Relaxed structures: Fm-3m CsF(110) on Immm CsS(101)

3 cells of CsF(110) on 2 of CsS(101), with [1-1-2] along [010]; the film is strained by +0.6% and −0.4% in the plane and +0.1% along its normal. The learned potential PET-MAD placed the film on the substrate, for up to three pairs of terminations. DFT then relaxed up to 6 Å on each side of the interface, with the rest of the substrate held and the rest of the film rigid, and the same atoms of each slab alone.

The interface (47 Cs, 27 F and 20 S atoms), relaxed in r2SCAN+rVV10:
94
Lattice="4.2618 5.9651 0 -8.349 5.9651 0 0 0 53.76" pbc="T T F"
Cs -6.675 4.771 7.298
Cs -0.369 4.771 7.298
S 1.467 2.15 8.417
S -3.601 3.867 8.402
S 2.705 3.867 8.402
S -0.577 8.115 8.417
Cs -1.696 1.216 9.569
Cs -3.74 7.181 9.569
Cs -4.605 3.295 11.665
Cs 1.7 3.295 11.665
S -1.478 2.35 12.848
S -4.746 6.602 12.848
S 1.559 6.602 12.848
S -3.522 8.315 12.848
Cs -7.921 5.659 14.023
Cs -1.615 5.659 14.023
Cs -2.521 1.801 16.116
Cs -4.564 7.766 16.116
S 0.61 0.858 17.292
S -2.658 5.11 17.292
S 3.648 5.11 17.292
S -1.434 6.823 17.292
Cs -5.832 4.167 18.467
Cs 0.473 4.167 18.467
Cs -0.432 0.309 20.56
Cs -2.476 6.274 20.56
S -0.569 3.618 21.736
S -5.651 5.331 21.736
S 0.655 5.331 21.736
S -2.613 9.583 21.736
Cs -3.707 2.689 22.88
Cs -5.795 8.644 22.938
Cs -0.334 4.688 25.017
Cs -2.39 10.707 25.006
S -0.277 7.919 26.064
S -5.539 9.81 26.198
S -3.631 3.836 26.321
S -6.726 8.068 26.303
Cs -3.462 7.143 26.904
Cs -1.417 1.264 27.508
Cs 1.121 4.21 29.388
Cs -0.279 8.421 29.538
Cs -6.059 6.301 29.593
F -3.179 7.329 29.64
F -1.625 3.148 29.68
F 3.797 5.524 29.694
Cs -2.381 5.308 31.535
F 0.397 6.3 31.466
F -5.261 4.369 31.592
F -6.611 8.309 31.565
Cs -3.83 9.335 31.591
Cs -1.097 1.35 31.796
Cs 1.052 4.348 33.702
Cs -5.892 6.334 33.746
F -3.094 7.322 33.719
Cs -0.317 8.316 33.712
F -1.776 3.395 33.805
F -4.46 11.257 33.815
Cs -1.063 1.361 35.84
F -5.237 4.344 35.84
Cs -2.425 5.338 35.84
F 0.387 6.332 35.84
F -6.6 8.32 35.84
Cs -3.788 9.314 35.84
F -1.744 3.349 37.946
Cs 1.068 4.344 37.946
Cs -5.918 6.332 37.946
F -3.106 7.326 37.946
Cs -0.294 8.32 37.946
F -4.469 11.303 37.946
Cs -1.063 1.361 40.051
F -5.237 4.344 40.051
Cs -2.425 5.338 40.051
F 0.387 6.332 40.051
F -6.6 8.32 40.051
Cs -3.788 9.314 40.051
F -1.754 3.347 42.13
F -3.116 7.324 42.13
F -4.479 11.3 42.13
Cs 1.055 4.341 42.187
Cs -5.931 6.33 42.187
Cs -0.307 8.318 42.187
Cs -1.054 1.366 44.281
Cs -2.417 5.342 44.281
Cs -3.779 9.319 44.281
F -5.237 4.341 44.43
F 0.387 6.33 44.43
F -6.6 8.318 44.43
F -1.745 3.352 46.199
F -3.108 7.328 46.199
F -4.47 11.305 46.199
Cs 1.071 4.342 46.397
Cs -5.916 6.33 46.397
Cs -0.291 8.319 46.397

The strained slab of Fm-3m CsF(110) alone (27 Cs and 27 F atoms), relaxed in r2SCAN+rVV10:
54
Lattice="4.2618 5.9651 0 -8.349 5.9651 0 0 0 30.24" pbc="T T F"
Cs 1.082 4.34 6.718
Cs -5.898 6.329 6.72
Cs -0.279 8.319 6.721
F -1.732 3.352 6.876
F -3.093 7.328 6.876
F -4.455 11.303 6.871
F -5.222 4.342 8.67
F 0.402 6.33 8.666
F -6.585 8.318 8.666
Cs -1.048 1.361 8.796
Cs -2.409 5.339 8.802
Cs -3.775 9.318 8.799
Cs 1.079 4.344 10.907
Cs -5.908 6.333 10.908
Cs -0.283 8.322 10.908
F -1.733 3.349 10.964
F -3.097 7.328 10.964
F -4.459 11.304 10.964
Cs -1.052 1.363 13.029
F -5.226 4.345 13.029
Cs -2.414 5.339 13.029
F 0.398 6.333 13.029
F -6.589 8.322 13.029
Cs -3.776 9.316 13.029
F -1.733 3.351 15.135
Cs 1.079 4.345 15.135
Cs -5.907 6.333 15.135
F -3.095 7.328 15.135
Cs -0.283 8.322 15.135
F -4.458 11.304 15.135
Cs -1.052 1.363 17.241
F -5.226 4.345 17.241
Cs -2.414 5.339 17.241
F 0.398 6.333 17.241
F -6.589 8.322 17.241
Cs -3.776 9.316 17.241
F -1.743 3.349 19.32
F -3.105 7.325 19.32
F -4.468 11.302 19.32
Cs 1.066 4.343 19.376
Cs -5.92 6.331 19.376
Cs -0.296 8.32 19.376
Cs -1.043 1.367 21.47
Cs -2.405 5.344 21.47
Cs -3.768 9.321 21.47
F -5.226 4.343 21.619
F 0.398 6.331 21.619
F -6.589 8.32 21.619
F -1.734 3.353 23.389
F -3.097 7.33 23.389
F -4.459 11.307 23.389
Cs 1.082 4.344 23.587
Cs -5.904 6.332 23.587
Cs -0.28 8.32 23.587
